Relaxed structures: Fm-3m SrF2(110) on Cm ScAl3N4(010) [wurtzite (11-20)]

5 cells of SrF2(110) on 2 of ScAl3N4(010), with [001] along [001]; the film is strained by −0.9% and −3.1% in the plane and +1.8% along its normal. The learned potential PET-MAD placed the film on the substrate, for up to three pairs of terminations. DFT then relaxed up to 6 Å on each side of the interface, with the rest of the substrate held and the rest of the film rigid, and the same atoms of each slab alone.

The interface (72 Al, 90 F, 96 N, 24 Sc and 45 Sr atoms), relaxed in r2SCAN+rVV10:
327
Lattice="5.592 0 0 0.0007 20.2223 0 0 0 50.4" pbc="T T F"
Sc 2.716 4.989 6.826
Sc 2.717 15.1 6.826
N 4.553 9.406 6.907
N 4.553 19.517 6.907
N 4.642 4.471 7.11
N 4.642 14.582 7.11
N 2.857 1.934 7.192
N 2.779 6.927 7.187
N 2.858 12.045 7.192
N 2.779 17.038 7.187
Al 3.014 0.13 7.276
Al 4.407 7.66 7.311
Al 3.014 10.241 7.276
Al 4.408 17.771 7.311
Al 4.484 2.709 7.403
Al 4.484 12.82 7.403
N 1.727 4.414 8.521
Sc 0.026 10.06 8.502
N 1.728 14.525 8.521
Sc 0.026 20.172 8.502
Al 1.829 2.548 8.647
Al 5.574 5.096 8.599
Al 1.869 7.601 8.643
N 2.005 9.515 8.64
Al 1.83 12.659 8.647
Al 5.574 15.207 8.599
Al 1.869 17.712 8.643
N 2.005 19.626 8.64
N 0.006 2.033 8.698
N 0.002 7.06 8.654
N 0.006 12.145 8.698
N 0.002 17.171 8.654
Al 2.841 0.035 10.247
N 4.776 4.523 10.243
Sc 2.772 5.04 10.178
N 4.581 9.48 10.179
Al 2.841 10.146 10.247
N 4.776 14.634 10.243
Sc 2.773 15.152 10.178
N 4.581 19.592 10.179
N 2.82 2.008 10.251
Al 4.686 2.615 10.288
N 2.784 7.117 10.266
Al 4.636 7.603 10.272
N 2.82 12.119 10.251
Al 4.686 12.726 10.288
N 2.784 17.228 10.266
Al 4.636 17.714 10.272
Sc 0.001 -0.002 11.832
N 0.002 2.079 11.832
Al 1.863 2.544 11.832
N 1.758 4.414 11.832
Al 0.037 5.108 11.832
N 0.039 7.068 11.832
Al 1.907 7.681 11.832
N 1.998 9.583 11.832
Sc 0.002 10.11 11.832
N 0.003 12.19 11.832
Al 1.863 12.656 11.832
N 1.758 14.525 11.832
Al 0.037 15.219 11.832
N 0.04 17.179 11.832
Al 1.907 17.792 11.832
N 1.998 19.694 11.832
Al 2.833 0.052 13.433
N 2.835 2.012 13.433
Al 4.702 2.625 13.433
N 4.794 4.527 13.433
Sc 2.797 5.054 13.433
N 2.799 7.134 13.433
Al 4.659 7.6 13.433
N 4.554 9.47 13.433
Al 2.833 10.163 13.433
N 2.835 12.123 13.433
Al 4.703 12.736 13.433
N 4.794 14.639 13.433
Sc 2.798 15.165 13.433
N 2.799 17.245 13.433
Al 4.659 17.711 13.433
N 4.555 19.581 13.433
Sc 0.001 -0.002 15.034
N 0.002 2.079 15.034
Al 1.863 2.544 15.034
N 1.758 4.414 15.034
Al 0.037 5.108 15.034
N 0.039 7.068 15.034
Al 1.907 7.681 15.034
N 1.998 9.583 15.034
Sc 0.002 10.11 15.034
N 0.003 12.19 15.034
Al 1.863 12.656 15.034
N 1.758 14.525 15.034
Al 0.037 15.219 15.034
N 0.04 17.179 15.034
Al 1.907 17.792 15.034
N 1.998 19.694 15.034
Al 2.833 0.052 16.634
N 2.835 2.012 16.634
Al 4.702 2.625 16.634
N 4.794 4.527 16.634
Sc 2.797 5.054 16.634
N 2.799 7.134 16.634
Al 4.659 7.6 16.634
N 4.554 9.47 16.634
Al 2.833 10.163 16.634
N 2.835 12.123 16.634
Al 4.703 12.736 16.634
N 4.794 14.639 16.634
Sc 2.798 15.165 16.634
N 2.799 17.245 16.634
Al 4.659 17.711 16.634
N 4.555 19.581 16.634
Sc 0.001 -0.002 18.235
N 0.002 2.079 18.235
Al 1.863 2.544 18.235
N 1.758 4.414 18.235
Al 0.037 5.108 18.235
N 0.039 7.068 18.235
Al 1.907 7.681 18.235
N 1.998 9.583 18.235
Sc 0.002 10.11 18.235
N 0.003 12.19 18.235
Al 1.863 12.656 18.235
N 1.758 14.525 18.235
Al 0.037 15.219 18.235
N 0.04 17.179 18.235
Al 1.907 17.792 18.235
N 1.998 19.694 18.235
Al 2.84 0.039 19.832
N 2.828 2.006 19.828
Al 4.696 2.618 19.822
N 2.805 7.11 19.835
Al 4.667 7.613 19.85
Al 2.839 10.167 19.84
N 2.818 12.135 19.824
Al 4.685 12.732 19.814
N 4.784 14.645 19.834
N 2.817 17.224 19.778
Al 4.66 17.706 19.805
N 4.792 4.519 19.86
Sc 2.787 5.044 19.877
N 4.579 9.487 19.877
Sc 2.79 15.137 19.855
N 4.569 19.587 19.853
Al 1.906 17.749 21.316
N 5.566 2.035 21.41
Al 1.826 2.522 21.369
N 0.038 7.051 21.438
Al 1.912 7.679 21.429
N 1.992 9.578 21.414
N 5.548 12.192 21.381
Al 1.806 12.666 21.404
N 0.041 17.191 21.385
N 2.01 19.658 21.428
N 1.781 4.39 21.544
Al 0.038 5.101 21.478
Sc 5.581 10.116 21.547
N 1.749 14.539 21.465
Al 0.022 15.207 21.451
Sc 0.006 20.168 21.487
N 2.824 17.151 22.879
N 2.754 1.94 23.016
Al 4.605 2.519 22.999
N 2.818 7.093 23.049
Al 2.8 10.206 23.035
N 2.757 12.172 23.003
Al 4.627 12.728 22.99
Al 4.634 17.676 22.981
N 4.806 4.414 23.097
Al 4.67 7.591 23.086
N 4.798 14.656 23.083
Sc 2.784 15.054 23.145
N 4.572 19.558 23.127
Al 2.834 20.205 23.062
Sc 2.827 5.045 23.178
N 4.517 9.448 23.158
Al 1.684 17.815 24.108
Al 1.47 2.641 24.185
Al 1.75 7.811 24.445
N 5.474 12.052 24.418
N 5.491 1.839 24.518
N 0.129 6.917 24.508
N 1.852 9.636 24.501
Al 1.565 12.672 24.475
N 0.053 17.194 24.479
Al 0.146 5.097 24.616
Al 0.133 15.32 24.635
N 2.011 19.524 24.62
Sc 5.529 10.129 24.815
N 1.762 14.491 24.784
Sc 0.033 20.042 24.818
N 1.833 4.283 24.852
F 4.921 4.47 26.169
F 2.449 7.68 26.161
F 1.909 12.094 26.188
F 5.034 15.207 26.285
Sr 3.592 2.053 26.504
F 5.254 9.305 26.741
F 4.816 20.064 26.726
Sr 2.92 5.565 26.888
Sr 2.932 10.068 26.887
Sr 3.045 14.116 26.945
Sr 2.954 18.512 27.025
F 4.181 12.027 27.344
F 2.222 16.325 27.351
F 2.095 0.458 27.502
F 2.321 3.565 27.867
F 4.404 2.057 28.703
F 4.385 6.084 28.811
F 1.601 6.174 28.847
Sr 0.165 8.128 28.949
F 1.598 10.094 28.904
Sr 0.343 16.145 28.903
F 4.46 18.155 28.878
Sr 0.148 12.095 29.028
F 1.637 14.011 28.959
F 4.457 14.234 29.045
F 1.627 18.277 29.041
Sr 0.281 0.039 29.088
Sr 0.288 4.047 29.072
F 4.319 10.004 29.119
F 1.076 2.046 29.893
F 4.453 4.094 31.035
Sr 3.051 6.109 31.037
F 1.598 8.102 30.993
Sr 3.052 14.162 31.047
F 1.647 16.156 31.007
F 4.509 16.177 31.04
F 4.459 20.217 31.048
Sr 3.075 2.034 31.053
F 1.659 4.219 31.101
F 4.466 8.072 31.053
Sr 3.01 10.114 31.09
F 1.616 12.114 31.064
F 4.435 12.124 31.082
Sr 3.082 18.166 31.057
F 1.711 20.12 31.151
Sr 0.263 0.005 33.129
F 1.675 2.028 33.129
F 4.441 2.027 33.129
Sr 0.263 4.05 33.129
F 1.675 6.072 33.129
F 4.441 6.071 33.129
Sr 0.263 8.094 33.129
F 1.675 10.117 33.129
F 4.441 10.116 33.129
Sr 0.263 12.139 33.129
F 1.675 14.161 33.129
F 4.441 14.16 33.129
Sr 0.263 16.183 33.129
F 1.676 18.206 33.129
F 4.441 18.204 33.129
F 1.645 0.004 35.208
F 4.471 0.006 35.207
Sr 3.059 2.027 35.208
F 1.645 4.049 35.208
F 4.471 4.05 35.207
Sr 3.059 6.072 35.208
F 1.645 8.093 35.208
F 4.471 8.095 35.207
Sr 3.059 10.116 35.208
F 1.645 12.138 35.208
F 4.471 12.139 35.207
Sr 3.059 14.161 35.208
F 1.645 16.182 35.208
F 4.471 16.184 35.207
Sr 3.059 18.205 35.208
Sr 0.263 0.005 37.286
F 1.675 2.028 37.286
F 4.441 2.027 37.286
Sr 0.263 4.05 37.286
F 1.675 6.072 37.286
F 4.441 6.071 37.286
Sr 0.263 8.094 37.286
F 1.675 10.117 37.286
F 4.441 10.116 37.286
Sr 0.263 12.139 37.286
F 1.675 14.161 37.286
F 4.441 14.16 37.286
Sr 0.263 16.183 37.286
F 1.676 18.206 37.286
F 4.441 18.204 37.286
Sr 3.059 2.027 39.346
Sr 3.059 6.072 39.346
Sr 3.059 10.116 39.346
Sr 3.059 14.161 39.346
Sr 3.06 18.205 39.346
F 1.642 0.004 39.376
F 4.477 0.004 39.376
F 1.643 4.048 39.376
F 4.478 4.048 39.376
F 1.643 8.093 39.376
F 4.478 8.093 39.376
F 1.643 12.137 39.376
F 4.478 12.137 39.376
F 1.643 16.182 39.376
F 4.478 16.182 39.376
F 1.674 2.025 41.422
F 4.441 2.025 41.422
F 1.674 6.069 41.422
F 4.441 6.069 41.422
F 1.674 10.114 41.422
F 4.441 10.113 41.422
F 1.675 14.158 41.422
F 4.441 14.158 41.422
F 1.675 18.203 41.422
F 4.441 18.202 41.422
Sr 0.262 0.002 41.496
Sr 0.262 4.047 41.496
Sr 0.262 8.091 41.496
Sr 0.262 12.136 41.496
Sr 0.262 16.18 41.496
Sr 3.058 2.023 43.381
Sr 3.058 6.067 43.381
Sr 3.058 10.112 43.381
Sr 3.058 14.156 43.381
Sr 3.058 18.201 43.381
F 1.713 0 43.507
F 4.407 0.001 43.507
F 1.713 4.045 43.507
F 4.407 4.045 43.507
F 1.714 8.089 43.507
F 4.407 8.09 43.507
F 1.714 12.134 43.507
F 4.407 12.134 43.507
F 1.714 16.178 43.507
F 4.407 16.179 43.507

The strained slab of Fm-3m SrF2(110) alone (90 F and 45 Sr atoms), relaxed in r2SCAN+rVV10:
135
Lattice="5.592 0 0 0.0007 20.2223 0 0 0 30.24" pbc="T T F"
F 1.701 -0.001 6.822
F 4.395 0.002 6.819
F 1.699 4.044 6.823
F 4.394 4.045 6.822
F 1.701 8.093 6.819
F 4.395 8.088 6.823
F 1.704 12.134 6.822
F 4.399 12.135 6.819
F 1.704 16.177 6.822
F 4.398 16.179 6.82
Sr 3.046 2.022 6.949
Sr 3.05 10.112 6.948
Sr 3.05 14.156 6.948
Sr 3.048 18.2 6.949
Sr 3.046 6.065 6.951
Sr 0.251 0.002 8.83
Sr 0.25 4.046 8.831
Sr 0.253 8.092 8.828
Sr 0.254 12.136 8.83
Sr 0.253 16.18 8.829
F 1.661 2.024 8.906
F 4.43 2.023 8.906
F 1.663 6.07 8.907
F 4.431 6.068 8.907
F 1.666 10.113 8.905
F 4.433 10.114 8.906
F 1.666 14.158 8.906
F 4.434 14.158 8.906
F 1.665 18.203 8.907
F 4.433 18.202 8.906
F 1.631 0.004 10.955
F 4.465 0.003 10.956
Sr 3.049 2.026 10.985
F 1.631 4.048 10.955
F 4.465 4.048 10.957
Sr 3.049 6.072 10.985
F 1.631 8.092 10.955
F 4.465 8.093 10.956
Sr 3.049 10.115 10.984
F 1.63 12.135 10.955
F 4.465 12.137 10.956
Sr 3.05 14.161 10.984
F 1.631 16.181 10.955
F 4.466 16.182 10.956
Sr 3.049 18.204 10.984
Sr 0.252 0.005 13.044
F 1.665 2.028 13.043
F 4.43 2.026 13.043
Sr 0.252 4.049 13.044
F 1.665 6.072 13.043
F 4.431 6.071 13.043
Sr 0.253 8.094 13.044
F 1.665 10.117 13.043
F 4.431 10.115 13.043
Sr 0.253 12.138 13.044
F 1.665 14.161 13.043
F 4.431 14.16 13.043
Sr 0.253 16.183 13.044
F 1.665 18.206 13.043
F 4.431 18.204 13.043
F 1.634 0.004 15.122
F 4.461 0.005 15.122
Sr 3.048 2.027 15.122
F 1.634 4.048 15.122
F 4.461 4.05 15.122
Sr 3.049 6.071 15.122
F 1.635 8.093 15.122
F 4.461 8.094 15.122
Sr 3.049 10.116 15.122
F 1.635 12.137 15.122
F 4.461 12.139 15.122
Sr 3.049 14.16 15.122
F 1.635 16.182 15.122
F 4.461 16.183 15.122
Sr 3.049 18.205 15.122
Sr 0.252 0.005 17.201
F 1.665 2.028 17.201
F 4.43 2.026 17.201
Sr 0.252 4.049 17.201
F 1.665 6.072 17.201
F 4.431 6.071 17.201
Sr 0.253 8.094 17.201
F 1.665 10.117 17.201
F 4.431 10.115 17.201
Sr 0.253 12.138 17.201
F 1.665 14.161 17.201
F 4.431 14.16 17.201
Sr 0.253 16.183 17.201
F 1.665 18.206 17.201
F 4.431 18.204 17.201
F 1.632 0.004 19.291
F 4.467 0.004 19.29
Sr 3.049 2.027 19.261
F 1.632 4.048 19.291
F 4.467 4.048 19.29
Sr 3.049 6.072 19.261
F 1.632 8.092 19.291
F 4.467 8.092 19.29
Sr 3.049 10.116 19.261
F 1.632 12.137 19.291
F 4.467 12.137 19.29
Sr 3.049 14.16 19.261
F 1.633 16.181 19.291
F 4.468 16.181 19.29
Sr 3.049 18.205 19.261
F 1.664 2.025 21.337
F 4.43 2.024 21.336
F 1.664 6.069 21.337
F 4.431 6.069 21.336
F 1.664 10.113 21.337
F 4.431 10.113 21.336
F 1.664 14.158 21.337
F 4.431 14.158 21.336
F 1.664 18.202 21.337
F 4.431 18.202 21.336
Sr 0.251 0.002 21.411
Sr 0.252 4.046 21.411
Sr 0.252 8.091 21.411
Sr 0.252 12.135 21.411
Sr 0.252 16.18 21.411
Sr 3.047 2.022 23.295
Sr 3.047 6.067 23.295
Sr 3.048 10.111 23.295
Sr 3.048 14.156 23.295
Sr 3.048 18.2 23.295
F 1.703 0 23.421
F 4.396 0.001 23.422
F 1.703 4.044 23.421
F 4.396 4.045 23.422
F 1.703 8.089 23.421
F 4.397 8.089 23.422
F 1.703 12.133 23.421
F 4.397 12.134 23.422
F 1.703 16.178 23.421
F 4.397 16.178 23.422
